Relaxed crystal structures

Ni3P (I4/m), relaxed in r2SCAN:
{"group": "I4/m", "cell": {"a": 8.43, "c": 4.902}, "sites": [["Ni", "16i", 0.1132, 0.1789, 0.2436], ["Ni", "8h", 0.3654, 0.0612, 0], ["P", "8h", 0.2002, 0.4115, 0]]}

Ta6Ni11CuHg2 (P4mm), relaxed in r2SCAN:
{"group": "P4mm", "cell": {"a": 3.148, "c": 27.905}, "sites": [["Hg", "1a", 0, 0, 0], ["Cu", "1b", 0.5, 0.5, 0.0579], ["Ta", "1a", 0, 0, 0.112], ["Ni", "1b", 0.5, 0.5, 0.1571], ["Ni", "1a", 0, 0, 0.2036], ["Ta", "1b", 0.5, 0.5, 0.251], ["Ni", "1a", 0, 0, 0.2972], ["Ni", "1b", 0.5, 0.5, 0.3442], ["Ta", "1a", 0, 0, 0.3909], ["Ni", "1b", 0.5, 0.5, 0.4375], ["Ni", "1a", 0, 0, 0.4844], ["Ta", "1b", 0.5, 0.5, 0.5311], ["Ni", "1a", 0, 0, 0.5776], ["Ni", "1b", 0.5, 0.5, 0.6246], ["Ta", "1a", 0, 0, 0.6711], ["Ni", "1b", 0.5, 0.5, 0.7182], ["Ni", "1a", 0, 0, 0.7645], ["Ta", "1b", 0.5, 0.5, 0.8104], ["Ni", "1a", 0, 0, 0.8572], ["Hg", "1b", 0.5, 0.5, 0.9178]]}

Ta6Ni9Pt2CuCd2 (P4mm), relaxed in r2SCAN:
{"group": "P4mm", "cell": {"a": 3.168, "c": 28.463}, "sites": [["Cd", "1a", 0, 0, 0], ["Pt", "1b", 0.5, 0.5, 0.0665], ["Ta", "1a", 0, 0, 0.1182], ["Cu", "1b", 0.5, 0.5, 0.1693], ["Ni", "1a", 0, 0, 0.2107], ["Ta", "1b", 0.5, 0.5, 0.2599], ["Ni", "1a", 0, 0, 0.3038], ["Ni", "1b", 0.5, 0.5, 0.3496], ["Ta", "1a", 0, 0, 0.3956], ["Ni", "1b", 0.5, 0.5, 0.4408], ["Ni", "1a", 0, 0, 0.4867], ["Ta", "1b", 0.5, 0.5, 0.5324], ["Ni", "1a", 0, 0, 0.5778], ["Ni", "1b", 0.5, 0.5, 0.6238], ["Ta", "1a", 0, 0, 0.6689], ["Ni", "1b", 0.5, 0.5, 0.7155], ["Ni", "1a", 0, 0, 0.7595], ["Ta", "1b", 0.5, 0.5, 0.8046], ["Pt", "1a", 0, 0, 0.8571], ["Cd", "1b", 0.5, 0.5, 0.9233]]}

Sc2Ni9Ir (P-6m2), relaxed in r2SCAN:
{"group": "P-6m2", "cell": {"a": 4.739, "c": 7.997}, "sites": [["Sc", "1a", 0, 0, 0], ["Sc", "1b", 0, 0, 0.5], ["Ir", "1c", "1/3", "2/3", 0], ["Ni", "1e", "2/3", "1/3", 0], ["Ni", "1d", "1/3", "2/3", 0.5], ["Ni", "1f", "2/3", "1/3", 0.5], ["Ni", "6n", 0.5013, 0.4987, 0.2559]]}

U2Ni9Al (Immm), relaxed in PBEsol:
{"group": "Immm", "cell": {"a": 4.806, "b": 8.145, "c": 7.962}, "sites": [["U", "4i", 0, 0, 0.2697], ["Ni", "8l", 0, 0.3319, 0.2474], ["Ni", "8n", 0.2487, 0.2499, 0], ["Al", "2b", 0, 0.5, 0.5], ["Ni", "2d", 0.5, 0, 0.5]]}

Pa2Ni9P (Immm), relaxed in r2SCAN:
{"group": "Immm", "cell": {"a": 4.879, "b": 7.96, "c": 8.046}, "sites": [["Pa", "4i", 0, 0, 0.264], ["Ni", "8l", 0, 0.3339, 0.2467], ["Ni", "8n", 0.2479, 0.2382, 0], ["P", "2b", 0, 0.5, 0.5], ["Ni", "2d", 0.5, 0, 0.5]]}

Pa2Ni9P (Pmmm), relaxed in r2SCAN:
{"group": "Pmmm", "cell": {"a": 4.881, "b": 8.031, "c": 3.985}, "sites": [["Pa", "1a", 0, 0, 0], ["Pa", "1f", 0.5, 0.5, 0], ["P", "1d", 0.5, 0, 0.5], ["Ni", "1g", 0, 0.5, 0.5], ["Ni", "4z", 0.2488, 0.2422, 0.5], ["Ni", "2m", 0, 0.3295, 0], ["Ni", "2o", 0.5, 0.1586, 0]]}

Hf2Ni8ZnP (Pmmm), relaxed in PBEsol:
{"group": "Pmmm", "cell": {"a": 4.79, "b": 7.853, "c": 3.942}, "sites": [["Hf", "1a", 0, 0, 0], ["Hf", "1f", 0.5, 0.5, 0], ["P", "1d", 0.5, 0, 0.5], ["Zn", "1g", 0, 0.5, 0.5], ["Ni", "4z", 0.2469, 0.2347, 0.5], ["Ni", "2m", 0, 0.3295, 0], ["Ni", "2o", 0.5, 0.1593, 0]]}

Pa2Ni8CuSi (Pmmm), relaxed in r2SCAN:
{"group": "Pmmm", "cell": {"a": 4.918, "b": 8.069, "c": 4.009}, "sites": [["Pa", "1a", 0, 0, 0], ["Pa", "1f", 0.5, 0.5, 0], ["Si", "1d", 0.5, 0, 0.5], ["Cu", "1g", 0, 0.5, 0.5], ["Ni", "4z", 0.2487, 0.2442, 0.5], ["Ni", "2m", 0, 0.3283, 0], ["Ni", "2o", 0.5, 0.1624, 0]]}

Pa2Ni9P (R3m), relaxed in r2SCAN:
{"group": "R3m", "cell": {"a": 4.898, "c": 22.457}, "sites": [["Pa", "3a", 0, 0, 0], ["Pa", "3a", 0, 0, 0.4966], ["Ni", "3a", 0, 0, 0.1247], ["Ni", "3a", 0, 0, 0.6211], ["P", "3a", 0, 0, 0.3065], ["Ni", "3a", 0, 0, 0.8081], ["Ni", "9b", 0.1683, 0.8317, 0.3885], ["Ni", "9b", 0.1678, 0.8322, 0.8957]]}

Pa2Ni9P (P-6m2), relaxed in r2SCAN:
{"group": "P-6m2", "cell": {"a": 4.875, "c": 7.68}, "sites": [["Pa", "1a", 0, 0, 0], ["Pa", "1b", 0, 0, 0.5], ["P", "1c", "1/3", "2/3", 0], ["Ni", "1e", "2/3", "1/3", 0], ["Ni", "1d", "1/3", "2/3", 0.5], ["Ni", "1f", "2/3", "1/3", 0.5], ["Ni", "6n", 0.4995, 0.5005, 0.2444]]}
